Relaxed structures from a DFT study of TaF5 adsorbed on bare NiAl(110)

They can include metastable forms and reference structures, such as a clean host or a free molecule. Learned potentials proposed many of the starting structures, and made any amorphous part.

A slab (32 Al, 5 F, 32 Ni and 1 Ta atoms), relaxed in r2SCAN+rVV10 with the first 32 atoms held:
70
Lattice="11.4299 0 0 -5.7149 8.0822 0 0 0 27" pbc="T T F"
Al 1.429 0 5
Al 4.286 0 5
Al 7.144 0 5
Al 10.001 0 5
Ni 0 2.021 5
Ni 2.857 2.021 5
Ni 5.715 2.021 5
Ni 8.572 2.021 5
Al -1.429 4.041 5
Al 1.429 4.041 5
Al 4.286 4.041 5
Al 7.144 4.041 5
Ni -2.857 6.062 5
Ni 0 6.062 5
Ni 2.857 6.062 5
Ni 5.715 6.062 5
Ni 0 0 7.021
Ni 2.857 0 7.021
Ni 5.715 0 7.021
Ni 8.572 0 7.021
Al -1.429 2.021 7.021
Al 1.429 2.021 7.021
Al 4.286 2.021 7.021
Al 7.144 2.021 7.021
Ni -2.857 4.041 7.021
Ni 0 4.041 7.021
Ni 2.857 4.041 7.021
Ni 5.715 4.041 7.021
Al -4.286 6.062 7.021
Al -1.429 6.062 7.021
Al 1.429 6.062 7.021
Al 4.286 6.062 7.021
Al 7.144 0.002 9.012
Al 10.001 0.004 9.036
Ni 0.002 2.02 9.005
Ni 2.873 2.022 9.046
Ni 8.573 2.026 9.011
Al -1.424 4.042 9.035
Al 1.418 4.043 9.023
Al 4.284 4.042 9.042
Al 7.149 4.041 9.024
Ni -2.855 6.058 9.006
Ni 0.003 6.063 9.006
Al -4.286 8.081 9.014
Al -1.428 8.08 9.037
Ni 5.696 2.036 9.062
Ni 5.695 6.048 9.061
Ni 2.873 6.063 9.052
Ni 0.02 0.006 10.907
Ni 2.841 0.001 10.916
Ni 8.554 0.001 10.916
Ni -2.841 4.043 10.929
Ni -0.004 4.042 10.941
Ni 2.824 4.041 10.9
Ni 0.021 8.079 10.906
Ni 5.723 4.043 10.991
Al 1.411 2.023 11.136
Al 7.163 2.016 11.121
Al 10.002 2.01 11.142
Al -4.265 6.066 11.119
Al -1.425 6.074 11.141
Al 1.409 6.063 11.14
Al 4.283 1.994 11.313
Al 4.28 6.092 11.313
F 4.409 2.225 13.093
F 4.401 5.854 13.092
Ta 5.498 4.042 13.463
F 6.739 2.768 14.01
F 6.73 5.323 14.015
F 4.177 4.039 14.767

The free adsorbate (5 F and 1 Ta atoms), relaxed in r2SCAN+rVV10:
6
pbc="F F F"
Ta 0.024 0 0.037
F 0.817 -1.263 -1.078
F 0.816 1.265 -1.076
F -1.328 1.262 0.263
F -1.324 -1.265 0.266
F 0.996 0.001 1.588

A slab (32 Al, 5 F, 32 Ni and 1 Ta atoms), relaxed in rev-vdW-DF2 with the first 32 atoms held:
70
Lattice="11.5225 0 0 -5.7612 8.1476 0 0 0 27.2187" pbc="T T F"
Al 1.441 0 5.04
Al 4.321 0 5.04
Al 7.202 0 5.04
Al 10.082 0 5.04
Ni 0 2.037 5.04
Ni 2.88 2.037 5.04
Ni 5.761 2.037 5.04
Ni 8.641 2.037 5.04
Al -1.441 4.074 5.04
Al 1.441 4.074 5.04
Al 4.321 4.074 5.04
Al 7.202 4.074 5.04
Ni -2.88 6.111 5.04
Ni 0 6.111 5.04
Ni 2.88 6.111 5.04
Ni 5.761 6.111 5.04
Ni 0 0 7.078
Ni 2.88 0 7.078
Ni 5.761 0 7.078
Ni 8.641 0 7.078
Al -1.441 2.037 7.078
Al 1.441 2.037 7.078
Al 4.321 2.037 7.078
Al 7.202 2.037 7.078
Ni -2.88 4.074 7.078
Ni 0 4.074 7.078
Ni 2.88 4.074 7.078
Ni 5.761 4.074 7.078
Al -4.321 6.111 7.078
Al -1.441 6.111 7.078
Al 1.441 6.111 7.078
Al 4.321 6.111 7.078
Al 1.44 0 9.119
Al 7.196 0 9.109
Al 10.077 0.001 9.1
Ni 0.018 2.021 9.134
Ni 2.867 2.035 9.114
Ni 5.76 2.038 9.074
Ni 8.641 2.031 9.082
Al -1.441 4.072 9.087
Al 1.439 4.075 9.111
Al 4.32 4.075 9.089
Al 7.202 4.072 9.11
Ni -2.894 6.112 9.12
Ni -0.003 6.109 9.075
Ni 2.879 6.115 9.076
Ni 5.779 6.127 9.133
Al -1.428 8.146 9.097
Ni 2.915 0 10.987
Ni 5.767 0 11.034
Ni -2.865 4.073 11.008
Ni -0.019 4.078 10.997
Ni 2.895 4.073 11.009
Ni 5.744 4.067 10.998
Ni 2.861 8.146 11.019
Ni 5.754 8.146 11.091
Al 4.337 2.034 11.238
Al 7.2 2.049 11.246
Al 10.063 2.043 11.222
Al -1.422 6.11 11.242
Al 1.435 6.099 11.245
Al 4.301 6.105 11.219
Al 1.445 2.065 11.409
Al 7.209 6.079 11.41
F 1.315 1.82 13.207
F -4.439 6.329 13.207
Ta -5.562 8.145 13.58
F 10.468 1.286 14.109
F 4.714 6.851 14.11
F 1.508 0.002 14.916

A slab (32 Al, 5 F, 32 Ni and 1 Ta atoms), relaxed in vdW-DF2 with the first 32 atoms held:
70
Lattice="11.7522 0 0 -5.8761 8.3101 0 0 0 27.7614" pbc="T T F"
Al 1.469 0 5.141
Al 4.407 0 5.141
Al 7.346 0 5.141
Al 10.283 0 5.141
Ni 0 2.078 5.141
Ni 2.938 2.078 5.141
Ni 5.876 2.078 5.141
Ni 8.814 2.078 5.141
Al -1.469 4.155 5.141
Al 1.469 4.155 5.141
Al 4.407 4.155 5.141
Al 7.346 4.155 5.141
Ni -2.938 6.233 5.141
Ni 0 6.233 5.141
Ni 2.938 6.233 5.141
Ni 5.876 6.233 5.141
Ni 0 0 7.219
Ni 2.938 0 7.219
Ni 5.876 0 7.219
Ni 8.814 0 7.219
Al -1.469 2.078 7.219
Al 1.469 2.078 7.219
Al 4.407 2.078 7.219
Al 7.346 2.078 7.219
Ni -2.938 4.155 7.219
Ni 0 4.155 7.219
Ni 2.938 4.155 7.219
Ni 5.876 4.155 7.219
Al -4.407 6.233 7.219
Al -1.469 6.233 7.219
Al 1.469 6.233 7.219
Al 4.407 6.233 7.219
Ni 5.874 2.08 9.244
Ni 8.813 2.071 9.249
Ni -0.003 6.229 9.245
Ni 2.936 6.237 9.243
Al 1.457 -0.001 9.331
Al 7.338 -0.001 9.297
Al 10.283 0.001 9.3
Ni 0.019 2.058 9.313
Ni 2.923 2.072 9.281
Al -1.471 4.155 9.276
Al 1.469 4.157 9.296
Al 4.405 4.154 9.278
Al 7.345 4.152 9.295
Ni -2.954 6.237 9.289
Ni 5.894 6.252 9.312
Al -1.45 8.308 9.28
Ni 2.995 0.001 11.208
Ni 5.865 4.148 11.229
Ni -2.93 4.154 11.241
Ni -0.012 4.159 11.228
Ni 2.944 4.152 11.242
Ni 5.886 -0.001 11.271
Ni 2.903 8.307 11.252
Al 10.254 2.09 11.432
Al 4.377 6.219 11.431
Ni 5.848 8.307 11.386
Al 4.426 2.078 11.469
Al 7.341 2.089 11.484
Al -1.448 6.227 11.471
Al 1.461 6.219 11.485
Al 1.482 2.119 11.662
Al 7.363 6.185 11.662
F 1.351 1.843 13.465
F -4.515 6.462 13.466
Ta -5.657 8.304 13.932
F 10.716 1.312 14.478
F 4.849 6.976 14.474
F 1.633 0 15.205
